Relaxed crystal structures

Zn3In2Se6 (R3), relaxed in r2SCAN+rVV10:
{"group": "R3", "cell": {"a": 6.961, "c": 19.867}, "sites": [["Zn", "9b", 0.0018, 0.3139, 0], ["In", "3a", 0, 0, 0.1631], ["In", "3a", 0, 0, 0.4965], ["Se", "3a", 0, 0, 0.2956], ["Se", "3a", 0, 0, 0.6279], ["Se", "3a", 0, 0, 0.9504], ["Se", "9b", 0.0362, 0.3698, 0.4561]]}

Zn3In2Se6 (Cm), relaxed in r2SCAN+rVV10:
{"group": "Cm", "cell": {"a": 6.975, "b": 12.081, "c": 6.981, "beta": 109.27}, "sites": [["Zn", "2a", 0.5, 0, 0.5], ["Zn", "4b", 0.0342, 0.1575, 0.4981], ["In", "4b", 0.0208, 0.3334, -0.0104], ["Se", "2a", 0.1392, 0, 0.348], ["Se", "2a", 0.6831, 0, 0.8675], ["Se", "4b", 0.1297, 0.1485, 0.8698], ["Se", "4b", 0.1528, 0.3336, 0.3874]]}

LiZn2GaSe4 (I-4), relaxed in r2SCAN+rVV10:
{"group": "I-4", "cell": {"a": 5.634, "c": 11.364}, "sites": [["Zn", "2a", 0, 0, 0], ["Ga", "2b", 0, 0, 0.5], ["Zn", "2c", 0, 0.5, 0.25], ["Li", "2d", 0, 0.5, 0.75], ["Se", "8g", 0.2517, 0.255, 0.1239]]}
